Relaxed structures from a DFT study of Cl on O's site next to Cl on O's site in Al2O3 (R-3c)

They can include metastable forms, forms that only their symmetry keeps from distorting, and reference structures, such as a clean host or a free molecule. Many lattices were held, and may come from another functional. Learned potentials proposed many of the starting structures, and made any amorphous part.

A supercell with the defect (76 Al, 2 Cl and 112 O atoms), relaxed in r2SCAN:
190
Lattice="4.7596 10.9917 -4.3321 7.1393 -9.6178 -4.3321 -11.8989 -1.374 -4.3321" pbc="T T T"
Al 0.027 -0.008 -11.101
Al 0.008 -2.765 -10.608
Al 2.377 1.363 -10.579
Al -2.368 1.38 -10.431
O -3.474 -0.283 -9.858
O -0.918 -4.146 -9.77
O -3.105 -2.921 -9.764
O 1.655 -2.88 -9.751
O -0.699 -1.286 -9.793
O 1.552 -0.071 -9.757
O -0.417 1.264 -9.827
O -3.267 3.12 -9.85
O -0.93 4.142 -9.753
O -3.106 5.494 -9.76
O -3.115 -5.403 -9.74
O 4.058 -1.263 -9.741
O 6.211 0.011 -9.748
O 4.025 1.262 -9.741
O 1.694 2.873 -9.734
Al -2.367 -1.427 -9.016
Al -4.822 2.755 -9.017
Al -4.761 -5.485 -8.885
Al -0.005 -5.49 -8.906
Al 2.425 -1.411 -8.905
Al 7.132 -1.367 -8.91
Al 4.757 2.746 -8.907
Al 0.042 2.776 -8.911
Al -2.376 6.916 -8.905
Al -4.832 -0.094 -8.503
Al 0.097 -0.027 -8.481
Al -2.423 4.198 -8.481
Al -4.757 -8.243 -8.38
Al -2.384 -4.18 -8.449
Al 2.381 -4.123 -8.429
Al 4.753 -0.001 -8.415
Al 9.519 0.002 -8.402
Al 2.387 4.118 -8.411
Al -4.756 8.248 -8.424
Al -2.393 1.341 -8.036
O -1.573 -0.253 -7.657
O -4.195 1.482 -7.667
O -3.8 -9.632 -7.612
O -1.66 -8.349 -7.574
O -4.025 -6.761 -7.554
O 0.744 -6.757 -7.586
O -6.216 -5.482 -7.578
O -1.448 -5.519 -7.584
O 0.75 -4.259 -7.591
O -4.025 -4.249 -7.577
O -1.581 -2.742 -7.639
O -6.431 -2.648 -7.557
O 3.127 -2.646 -7.579
O 7.882 -2.626 -7.582
O -3.831 -1.452 -7.618
O 0.957 -1.405 -7.593
O 5.674 -1.377 -7.585
O 10.437 -1.379 -7.583
O -6.443 -0.137 -7.584
O 3.117 -0.117 -7.562
O 7.836 -0.136 -7.629
O 5.472 1.485 -7.603
O -6.34 2.736 -7.634
O 3.297 2.742 -7.577
O -1.42 2.819 -7.611
O 8.053 2.754 -7.562
O -4.105 4.035 -7.619
O 0.746 4.012 -7.574
O 5.479 4.017 -7.589
O -6.422 5.608 -7.596
O -1.659 5.622 -7.573
O 3.107 5.611 -7.587
O -3.837 6.887 -7.57
O 0.92 6.863 -7.579
O -6.399 8.121 -7.596
O -1.648 8.148 -7.579
O -4.016 9.729 -7.585
O -6.405 -8.351 -7.543
O 3.338 -5.445 -7.541
O 5.565 -4.157 -7.514
O 0.721 1.463 -7.545
O 10.249 1.478 -7.55
Al -7.152 -6.843 -6.767
Al -7.21 1.323 -6.751
Al 7.117 1.36 -6.79
Al -4.767 5.517 -6.751
Al 4.751 5.501 -6.757
Al -2.378 -6.875 -6.72
Al 2.396 -6.851 -6.723
Al -4.775 -2.769 -6.74
Al 0.074 -2.789 -6.75
Al 4.765 -2.715 -6.703
Al 9.52 -2.75 -6.747
Al 2.366 1.374 -6.725
Al 0.001 5.475 -6.737
Al -2.394 9.621 -6.715
Al -2.264 -1.617 -6.419
Al -5.014 2.761 -6.415
Al 0.006 -5.514 -6.256
Al -7.161 -1.39 -6.264
Al 2.382 -1.374 -6.263
Al 7.129 -1.367 -6.256
Al 4.728 2.742 -6.272
Al -9.526 2.757 -6.259
Al -2.363 6.89 -6.269
Al 2.371 6.87 -6.262
Al 7.139 6.881 -6.261
Al 2.4 -9.604 -6.192
Al -4.756 -5.5 -6.246
Al 4.777 -5.494 -6.159
Al -0.062 2.684 -6.207
Cl -3.13 0.088 -5.504
O 6.369 2.615 -5.467
Cl -3.074 2.746 -5.499
O 4.039 -9.725 -5.382
O 1.654 -8.124 -5.403
O 6.408 -8.13 -5.377
O -0.907 -6.869 -5.412
O 3.844 -6.87 -5.38
O -3.103 -5.612 -5.411
O 1.656 -5.607 -5.425
O 6.426 -5.598 -5.361
O -5.479 -4.004 -5.408
O -0.721 -4.028 -5.422
O 4.043 -4 -5.396
O -3.288 -2.793 -5.437
O 1.472 -2.764 -5.431
O -8.075 -2.732 -5.409
O 6.22 -2.733 -5.393
O -10.249 -1.5 -5.404
O -5.528 -1.496 -5.388
O -0.703 -1.528 -5.438
O 4.007 -1.501 -5.404
O -7.892 0.105 -5.42
O 1.658 0.091 -5.4
O 6.291 0.058 -5.429
O -10.432 1.387 -5.396
O -5.749 1.377 -5.418
O 3.81 1.379 -5.41
O -7.888 2.641 -5.415
O 1.637 2.63 -5.404
O -5.522 4.237 -5.442
O 4.001 4.236 -5.437
O -0.704 4.268 -5.372
O 1.471 5.5 -5.411
O 6.157 5.52 -5.44
O -3.291 5.558 -5.385
O -0.719 6.766 -5.417
O 4.008 6.773 -5.422
O 1.647 8.353 -5.423
O 6.402 8.355 -5.421
O 3.835 9.611 -5.395
O -0.82 1.399 -5.194
Al -2.374 -4.145 -4.569
Al 2.379 -4.12 -4.573
Al -9.528 -0.009 -4.567
Al 0.029 -0.036 -4.559
Al 4.694 -0.015 -4.574
Al 2.371 4.104 -4.583
Al 4.759 8.247 -4.579
Al 4.765 -8.243 -4.484
Al -4.981 -0.014 -4.449
Al -2.276 4.386 -4.419
Al 2.379 -6.866 -4.075
Al -4.75 -2.759 -4.086
Al -0.007 -2.762 -4.097
Al 4.752 -2.745 -4.074
Al -7.199 1.42 -4.089
Al 2.348 1.372 -4.084
Al 0.074 5.526 -4.084
Al 4.707 5.522 -4.126
Al -2.198 1.414 -3.875
O 3.095 -5.343 -3.288
O 0.909 -4.117 -3.26
O -1.663 -2.858 -3.258
O 3.095 -2.846 -3.255
O 0.723 -1.279 -3.253
O 3.088 5.385 -3.257
O -4.069 -1.258 -3.218
O -6.278 0.042 -3.208
O -1.441 -0.042 -3.175
O 3.28 -0.007 -3.248
O 0.756 1.247 -3.165
O -4.003 1.276 -3.214
O 3.079 2.852 -3.249
O 0.929 4.127 -3.232
O -1.612 2.941 -3.143
Al -2.393 -1.397 -2.373
Al 2.364 -1.38 -2.404
Al 0.047 2.758 -2.347
Al 0.003 -0.002 -1.886
